Relaxed structures: amorphous Si57La37Ge6 oxide

A learned potential made each cell by melting and quenching, and DFT then relaxed it at 0 K.

A cell of the glass, with its volume free (Ge2La14O67Si21), relaxed in r2SCAN+rVV10:
104
Lattice="11.39 0 0 0 11.39 0 0 0 11.39" pbc="T T T"
La 8.921 3.434 0.042
O 3.72 9.913 0.038
O 8.308 10.252 0.201
Si 4.952 8.924 0.253
La 3.657 0.885 0.436
O 4.542 7.346 0.372
Si 0.807 2.609 0.58
O 1.932 7.303 0.621
Si 3.228 6.377 0.684
Ge 7.56 8.783 0.67
O 6.48 4.807 0.855
O 5.869 0.785 1.154
O 11.245 3.645 1.32
O 8.473 1.586 1.419
O 0.644 9.676 1.49
O 5.968 9.065 1.571
O 1.219 1.378 1.658
La 10.033 10.88 1.884
Si 7.01 1.439 2.089
O 3.374 5.621 2.128
O 8.395 8.663 2.298
Si 6.834 4.445 2.395
O 8.433 4.579 2.467
O 6.446 2.861 2.695
O 10.616 7.183 2.681
O 3.53 10.361 2.911
La 1.417 8.224 2.996
Si 0.954 1.556 3.294
La 10.68 4.857 3.272
O 5.833 5.412 3.313
O 7.379 0.395 3.367
Si 4.342 6.069 3.352
O 4.171 7.661 3.431
Si 9.5 8.098 3.377
O 11.051 0.699 3.683
O 0.983 3.073 3.806
La 5.528 9.436 3.931
O 10.176 9.432 3.983
O 2.296 0.96 4.112
Si 2.809 10.777 4.302
O 8.73 7.204 4.517
O 1.096 6.24 4.563
O 1.484 9.925 4.649
O 3.646 5.488 4.74
Si 7.488 0.672 4.974
O 9.827 4.059 5.169
O 5.985 1.042 5.388
O 6.21 7.526 5.446
O 3.955 10.49 5.426
O 7.756 10.533 5.526
O 8.532 1.722 5.555
Si 2.269 5.988 5.584
O 5.705 3.655 5.849
Si 7.761 7.283 5.796
La 1.828 2.603 6.015
La 10.983 10.769 5.965
Si 9.63 2.827 6.143
O 10.943 1.929 6.378
Si 5.464 2.192 6.41
O 2.789 7.334 6.405
La 5.178 5.598 6.627
O 7.794 5.832 6.6
O 3.943 1.809 6.748
O 2.242 4.836 6.731
O 8.241 8.396 6.874
O 1.715 0.255 7.089
Si 7.698 9.932 7.098
O 11.322 8.836 7.197
O 10.379 5.978 7.421
O 9.058 3.621 7.541
Si 8.943 5.234 7.629
O 6.206 10.088 7.697
La 3.976 10.917 7.744
O 6.321 1.96 7.812
O 8.706 10.722 8.032
Ge 11.099 7.435 8.1
Si 2.793 7.512 8.056
O 1.571 2.478 8.443
O 3.991 6.53 8.549
Si 1.331 0.884 8.555
O 2.884 9.002 8.589
O 11.146 0.502 8.662
O 4.729 3.946 8.747
O 1.351 6.867 8.665
O 8.355 5.804 9.092
Si 5.67 2.662 9.163
La 2.332 4.442 9.277
O 10.245 7.731 9.647
O 2.201 0.172 9.734
O 4.941 1.35 9.836
La 7.191 11.303 9.823
O 8.94 1.335 10.009
Si 10.431 0.771 10.089
O 6.822 3.313 10.075
La 5.849 5.636 10.339
Si 9.254 6.596 10.316
O 6.163 9.006 10.553
O 11.167 2.068 10.807
La 1.25 9.372 10.758
O 3.558 5.248 10.992
O 10.044 5.435 11.021
O 10.788 10.888 10.982
O 8.05 7.265 11.216
O 2.222 2.912 11.281

A cell of the glass, with its volume free (Ge2La12O62Si20), relaxed in r2SCAN+rVV10:
96
Lattice="11.0567 0 0 0 11.0567 0 0 0 11.0567" pbc="T T T"
La 10.246 5.591 0.017
O 1.811 8.741 0.142
O 5.482 0.627 0.201
Si 7.378 3.054 0.248
O 9.987 7.884 0.307
Si 9.681 1.319 0.467
O 9.904 10.789 0.483
O 8.106 1.637 0.622
La 2.697 4.469 0.561
Si 5.611 6.434 0.644
O 4.031 6.535 0.884
O 1.851 0.121 1.441
O 6.419 3.388 1.507
O 10.448 2.197 1.563
O 4.311 9.786 1.577
O 0.478 4.611 1.738
La 0.168 9.267 1.675
Ge 5.606 10.899 1.814
O 6.4 6.18 2.042
O 7.176 10.109 1.957
Si 0.193 3.244 2.532
O 8.32 7.84 2.702
O 1.638 2.484 2.779
Si 1.824 0.861 2.859
O 3.184 4.946 2.915
O 5.655 1.107 3.044
La 3.342 7.477 2.954
Ge 6.306 2.733 3.142
Si 7.568 6.454 3.122
Si 7.958 9.372 3.15
O 8.548 5.189 3.26
O 9.411 10.08 3.351
O 0.927 7.854 3.476
O 0.437 0.329 3.578
O 3.051 0.417 3.819
O 7.887 2.707 3.891
O 10.397 3.46 3.899
O 5.012 8.592 3.862
O 5.369 3.864 4.046
Si 8.891 3.941 4.322
Si 3.96 4.679 4.313
Si 10.387 10.709 4.498
O 6.945 6.778 4.603
O 7.27 9.374 4.617
O 4.227 6.23 4.841
Si 6.094 8.195 4.93
Si 0.365 7.843 5.007
O 0.027 9.497 5.33
Si 3.351 0.379 5.426
O 10.062 7.093 5.357
O 9.572 0.548 5.539
O 3.231 4.043 5.6
O 4.587 1.293 5.944
O 8.706 4.355 5.87
O 1.592 7.635 6.045
O 3.656 9.965 6.088
O 2 0.864 6.215
O 5.977 8.186 6.517
La 8.314 6.813 6.774
Si 9.062 0.074 7.022
La 3.33 6.359 7.034
O 8.556 9.632 7.241
La 5.84 10.649 7.155
La 1.545 9.787 7.291
La 3.114 2.674 7.427
O 7.916 1.106 7.498
O 1.744 4.802 7.741
O 0.214 2.7 7.931
O 10.42 0.182 7.989
La 8.49 3.344 8.134
O 7.036 5.081 8.145
O 4.449 4.444 8.402
Si 0.544 4.249 8.619
O 10.169 5.04 8.586
O 4.644 1.088 8.815
O 5.195 6.849 8.785
O 2.737 8.331 8.816
Si 0.173 1.349 8.872
O 7.668 7.752 8.947
Si 5.676 5.268 8.996
O 0.221 8.496 8.995
O 1.569 0.641 9.19
O 5.56 9.515 9.17
Si 6.138 8.047 9.419
Si 1.517 7.875 9.829
La 9.238 9.278 9.751
O 10.099 1.748 9.984
O 6.47 2.687 9.955
O 0.908 3.824 10.134
Si 5.081 1.831 10.19
O 1.392 6.345 10.284
O 5.854 5.205 10.633
La 3.318 10.435 10.627
O 3.829 2.621 10.79
O 8.464 4.084 10.755
O 6.193 7.796 11.043

A cell of the glass, with its volume free (Ge2La14O65Si20), relaxed in r2SCAN+rVV10:
101
Lattice="11.2705 0 0 0 11.2705 0 0 0 11.2705" pbc="T T T"
O 9.8 2.3 0.024
O 1.44 1.918 0.124
O 2.891 4.046 0.38
O 0.08 10.586 0.4
Si 8.316 6.065 0.456
O 2.748 10.751 0.536
La 11.175 3.943 0.622
O 2.062 7.4 0.628
O 8.665 7.601 0.876
Ge 1.306 0.352 0.991
La 5.714 3.923 1.014
O 4.489 6.3 0.997
O 7.329 2.422 1.381
La 4.735 0.104 1.721
O 7.428 5.52 1.691
Si 3.313 7.234 1.67
La 6.416 7.816 2.039
La 11.156 7.96 2.014
O 4.26 2.229 2.124
O 7.024 10.415 2.081
O 4.087 8.597 2.154
O 10.553 5.721 2.305
O 9.535 9.661 2.285
O 1.464 0.904 2.655
Si 8.257 2.288 2.673
O 9.047 0.866 2.751
O 9.353 3.477 2.934
Si 8.41 10.644 2.88
O 0.658 3.728 3.006
O 2.758 6.535 3.047
La 2.989 3.89 3.144
Si 10.559 4.502 3.383
O 1.199 9.635 3.461
O 5.439 4.284 3.592
Si 1.86 11.093 3.823
O 7.222 2.2 3.953
O 3.491 10.929 3.983
O 5.896 8.605 4.293
O 10.176 7.747 4.416
La 3.366 8.392 4.535
O 8.228 10.307 4.48
Si 6.175 3.287 4.598
O 10.446 5.065 4.892
O 1.34 0.329 5.266
Ge 6.771 9.673 5.333
O 2.8 3.671 5.444
Si 10.009 6.535 5.441
La 10.746 9.985 5.432
O 5.274 2.413 5.611
O 7.296 3.972 5.661
O 1.96 6.287 5.843
O 5.878 10.99 6.012
O 8.554 6.279 6.124
O 1.463 8.81 6.088
O 5.906 6.111 6.157
La 3.702 0.888 6.294
Si 2.418 4.826 6.452
Si 7.296 5.357 6.485
O 7.712 8.879 6.62
O 9.491 0.482 6.715
O 4.055 7.908 6.689
O 10.925 6.942 6.759
Si 1.264 7.426 6.845
La 7.253 1.588 7.073
Si 4.737 6.585 7.178
O 1.133 4.371 7.341
O 3.66 5.323 7.433
O 10.737 9.742 7.903
O 7.325 4.968 8.074
Si 9.761 11.002 8.108
O 5.206 1.311 8.228
Si 7.551 9.102 8.215
O 1.532 7.396 8.441
O 5.995 9.209 8.595
O 8.209 10.583 8.627
O 3.012 0.047 8.713
O 5.407 6.622 8.678
Si 0.944 3.862 8.844
O 8.309 2.26 8.955
O 10.831 3.084 9.016
O 8.431 8.111 9.104
O 2.304 3.045 9.231
La 10.333 6.775 9.184
Si 6.345 5.416 9.312
O 10.286 0.564 9.399
Si 4.337 0.666 9.418
Si 9.696 2.089 9.719
O 5.262 4.417 9.935
O 0.894 5.109 9.884
La 1.657 9.513 9.902
O 3.853 8.492 10.04
La 3.237 6.072 10.096
Si 5.295 9.216 10.075
O 5.124 10.85 10.363
O 7.219 6.019 10.496
O 4.072 1.785 10.628
O 10.88 8.304 10.681
Si 2.749 2.696 10.781
O 9.591 5.38 11.016
La 9.033 9.709 11.097
O 6.34 8.794 11.211

A cell of the glass, with its volume free (Ge2La14O65Si20), relaxed in r2SCAN+rVV10:
101
Lattice="11.4536 0 0 0 11.4536 0 0 0 11.4536" pbc="T T T"
O 9.388 2.853 0.12
La 5.928 9.57 0.093
O 6.713 4.972 0.167
O 6.912 0.609 0.518
O 4.319 0.96 0.559
Ge 2.627 4.636 0.649
La 9.287 5.07 0.624
La 1.914 0.857 0.937
O 10.667 9.423 0.998
La 8.968 11.399 1.095
Si 5.731 1.387 1.271
O 6.674 7.32 1.469
O 5.889 2.936 1.728
O 2.576 3.196 1.665
Ge 6.34 5.565 1.83
O 2.102 5.768 1.86
O 7.602 9.677 2.028
O 1.64 10.083 2.039
La 2.941 7.96 2.078
O 4.509 9.879 2.212
Si 0.154 9.62 2.342
O 9.147 7.548 2.4
O 10.806 5.565 2.528
O 0.333 1.841 2.571
O 7.829 4.975 2.572
Si 7.639 8.167 2.557
O 4.846 5.426 2.655
O 5.706 0.757 2.844
O 0.214 8.113 2.982
O 10.812 10.792 3.137
Si 10.438 6.992 3.181
O 9.278 1.318 3.285
Si 4.541 11.117 3.257
O 3.241 0.701 3.441
Si 10.829 0.957 3.523
La 4.404 3.171 3.503
La 0.903 4.052 3.467
La 8.084 3.196 4.04
O 7.093 7.853 4.014
O 3.223 8.007 4.338
O 10.348 3.907 4.661
O 10.209 6.939 4.767
O 4.786 10.595 4.775
O 0.046 1.127 4.997
O 6.044 3.403 5.021
O 2.344 3.555 5.378
La 5.464 8.401 5.367
Si 2.421 8.067 5.749
O 1.215 6.945 5.753
La 2.945 0.336 5.857
O 1.866 9.578 6.062
Si 11.063 6.966 6.16
Si 10.135 4.129 6.268
O 8.539 3.921 6.456
Si 11.142 1.402 6.57
O 9.636 0.805 6.753
O 10.713 5.527 6.846
O 3.604 7.725 6.808
O 11.049 2.959 6.94
Si 2.9 3.687 6.938
O 3.986 4.888 7.06
O 6.453 6.833 7.139
O 10.762 8.227 7.06
La 6.302 4.349 7.168
O 3.6 2.252 7.279
O 0.855 0.636 7.362
O 6.581 9.389 7.441
O 4.593 11.225 7.415
O 7.2 0.489 7.708
La 0.521 9.819 8.025
Si 6.017 10.82 8.029
Si 8.776 0.485 8.091
O 1.85 4.004 8.207
Si 6.784 7.927 8.281
O 9.283 10.425 8.434
La 3.833 6.652 8.836
O 8.322 7.954 8.832
O 2.198 8.48 9.054
O 5.762 5.255 9.241
O 9.159 1.483 9.296
La 4.095 1.185 9.521
O 5.727 7.989 9.482
Si 9.029 9.235 9.528
O 5.764 10.857 9.615
O 11.195 3.107 9.684
Si 1.32 3.486 9.667
O 10.609 8.933 9.901
O 5.541 2.866 10.147
O 2.162 2.257 10.29
Si 10.222 2.037 10.45
Si 2.442 9.089 10.535
O 2.35 10.697 10.483
Si 5.557 4.397 10.588
O 1.496 4.743 10.732
O 8.262 9.762 10.807
O 10.944 0.781 11.175
O 4.119 4.995 11.199
Si 11.081 8.273 11.322
O 3.739 8.442 11.26
O 10.418 6.856 11.4
O 1.247 8.308 11.427

A cell of the glass, with its volume free (Ge2La14O67Si21), relaxed in r2SCAN+rVV10:
104
Lattice="11.3759 0 0 0 11.3759 0 0 0 11.3759" pbc="T T T"
La 9.794 1.921 0.108
La 8.203 6.884 0.081
O 1.653 8.133 0.259
O 6.501 8.874 0.277
Si 10.983 5.009 1.02
O 7.781 11.116 0.989
O 9.403 5.135 1.091
O 10.249 7.917 1.063
O 3.169 6.287 1.222
Si 1.768 7.056 1.43
Si 5.617 1.577 1.473
O 4.332 2.558 1.628
O 11.367 3.473 1.604
O 6.539 6.304 1.634
O 0.626 5.949 1.904
O 6.983 2.361 2.019
O 4.045 9.135 2.073
O 0.04 10.028 2.096
O 9.747 0.891 2.239
O 5.321 0.304 2.393
Si 10.339 8.794 2.379
Si 8.626 11.172 2.407
La 4.153 4.847 2.738
O 8.944 9.59 2.659
O 0.945 1.259 2.877
O 2.325 3.375 2.904
O 1.799 7.868 2.9
Si 0.796 2.94 2.97
Si 7.013 6.073 3.152
Si 2.953 8.99 3.246
Si 0.667 11.056 3.205
O 7.618 4.572 3.331
O 2.221 10.494 3.383
Si 6.985 3.112 3.473
O 8.189 7.102 3.596
La 5.868 9.552 3.665
O 7.791 0.023 3.842
O 10.622 7.933 3.76
La 3.682 1.218 3.915
O 5.746 6.204 4.122
O 5.522 3.056 4.167
O 0.113 3.557 4.292
O 3.772 8.486 4.513
O 7.996 2.494 4.597
O 11.248 10.823 4.584
O 3.129 5.49 4.656
Si 9.422 7.226 4.655
La 1.081 6.191 4.753
O 4.894 11.016 5.034
Si 8.154 0.936 5.163
O 10.033 5.866 5.244
O 9.592 1.058 5.825
O 9.022 8.258 5.82
O 6.378 8.506 5.898
La 9.906 3.494 5.977
O 1.588 9.652 6.041
O 1.334 0.921 6.134
La 4.498 6.775 6.113
Si 0.485 10.849 6.111
O 3.697 2.075 6.204
O 7.109 0.785 6.374
La 5.858 2.935 6.768
O 1.911 7.031 6.778
Si 7.725 8.319 6.804
Si 2.517 1.477 7.109
O 7.953 4.263 7.266
Ge 2.224 8.65 7.328
O 3.959 8.735 7.33
La 5.474 10.503 7.352
O 10.978 10.591 7.4
O 7.611 6.89 7.615
O 5.034 4.909 7.654
O 7.782 9.613 7.734
O 3.095 0.207 7.959
O 10.465 2.364 8.005
La 9.158 0.22 8.228
O 2.017 2.608 8.171
O 0.205 4.806 8.303
Si 7.903 5.458 8.349
O 5.67 1.459 8.606
Ge 0.423 3.09 8.81
O 1.864 9.454 8.923
O 11.119 7.425 9.184
Si 5.1 5.212 9.276
O 9.254 5.592 9.293
Si 10.907 5.877 9.371
Si 2.887 10.714 9.361
O 6.785 5.269 9.543
O 4.587 6.681 9.623
O 4.329 10.119 9.703
Si 6.564 1.218 9.924
O 7.006 10.99 9.908
O 7.961 2.006 9.956
O 4.4 4.013 10.095
O 10.275 0.151 10.308
O 2.249 0.233 10.512
O 0.62 2.751 10.486
La 11.245 9.343 10.51
O 8.794 9.156 10.609
O 0.029 5.34 10.846
La 3.028 2.44 10.902
Si 7.526 10.003 11.124
O 5.618 1.388 11.237
La 4.229 8.257 11.195
